Relaxed crystal structures

AlClF4 (P21/c), relaxed in r2SCAN:
{"group": "P2_1/c", "cell": {"a": 6.807, "b": 5.11, "c": 5.045, "beta": 110.86}, "sites": [["Al", "2a", 0, 0, 0], ["Cl", "2b", 0.5, 0, 0], ["F", "4e", 0.2848, -0.0033, 0.1542], ["F", "4e", 1.0019, 0.276, 0.2251]]}

AlBrF4 (P21/c), relaxed in r2SCAN:
{"group": "P2_1/c", "cell": {"a": 7.129, "b": 5.111, "c": 5.065, "beta": 109.1}, "sites": [["Al", "2a", 0, 0, 0], ["Br", "2b", 0.5, 0, 0], ["F", "4e", 0.2679, -0.0104, 0.1391], ["F", "4e", 1.0056, 0.2751, 0.2278]]}

AlO(NO3) (Pnma), relaxed in r2SCAN:
{"group": "Pnma", "cell": {"a": 8.857, "b": 3.561, "c": 9.695}, "sites": [["Al", "4c", 0.9856, 0.25, 0.104], ["N", "4c", 0.1774, 0.25, 0.2853], ["O", "4c", 0.0063, 0.25, 0.9135], ["O", "4c", 0.0361, 0.25, 0.3043], ["O", "4c", 0.2637, 0.25, 0.3868], ["O", "4c", 0.2222, 0.25, 0.1637]]}

Al(NO3)3 (P-3c1), relaxed in r2SCAN:
{"group": "P-3c1", "cell": {"a": 7.396, "c": 7.704}, "sites": [["Al", "2b", 0, 0, 0], ["N", "6f", 0.2936, 0, 0.25], ["O", "6f", 0.4548, 0, 0.25], ["O", "12g", 0.2487, 0.0877, 0.1271]]}

AlO(NO3) (P63/m), relaxed in r2SCAN:
{"group": "P6_3/m", "cell": {"a": 13.559, "c": 3.522}, "sites": [["Al", "6h", 0.5483, 0.0883, 0.25], ["N", "6h", 0.7909, 0.2323, 0.25], ["O", "6h", 0.4774, 0.9305, 0.25], ["O", "6h", 0.7708, 0.3148, 0.25], ["O", "6h", 0.7049, 0.1322, 0.25], ["O", "6h", 0.887, 0.2487, 0.25]]}

AlO(NO3) (P21), relaxed in r2SCAN:
{"group": "P2_1", "cell": {"a": 13.349, "b": 3.526, "c": 13.375, "beta": 119.19}, "sites": [["Al", "2a", 0.0398, 0.0248, 0.4498], ["Al", "2a", 0.0485, 0.251, 0.0888], ["Al", "2a", 0.4109, 0.2744, 0.4593], ["N", "2a", 0.2667, 0.1533, 0.5596], ["N", "2a", 0.2914, 0.2625, 0.2323], ["N", "2a", 0.9383, 0.1344, 0.2082], ["O", "2a", 0.1906, 0.0352, 0.461], ["O", "2a", 0.2509, 0.1465, 0.6409], ["O", "2a", 0.3592, 0.2864, 0.5679], ["O", "2a", 0.2065, 0.2468, 0.1315], ["O", "2a", 0.2689, 0.2819, 0.3146], ["O", "2a", 0.3893, 0.2574, 0.2499], ["O", "2a", 0.0386, 0.2367, 0.2289], ["O", "2a", 0.9288, 0.0105, 0.2926], ["O", "2a", 0.8571, 0.1474, 0.113], ["O", "2a", 0.0247, 0.7498, 0.0702], ["O", "2a", 0.0433, 0.5256, 0.4721], ["O", "2a", 0.4303, 0.7746, 0.4529]]}

AlO(NO3) (P61), relaxed in r2SCAN:
{"group": "P6_1", "cell": {"a": 13.187, "c": 3.528}, "sites": [["Al", "6a", 0.5497, 0.0913, 0.25], ["N", "6a", 0.7916, 0.2312, 0.4186], ["O", "6a", 0.4735, 0.9287, 0.2481], ["O", "6a", 0.7661, 0.3065, 0.5474], ["O", "6a", 0.7113, 0.143, 0.2443], ["O", "6a", 0.8885, 0.2447, 0.4523]]}

AlO(NO3) (F-43m), relaxed in r2SCAN:
{"group": "F-43m", "cell": {"a": 10.971}, "sites": [["Al", "16e", 0.085, 0.085, 0.085], ["N", "16e", 0.3584, 0.3584, 0.3584], ["O", "16e", 0.9179, 0.9179, 0.9179], ["O", "48h", 0.093, 0.093, 0.2682]]}
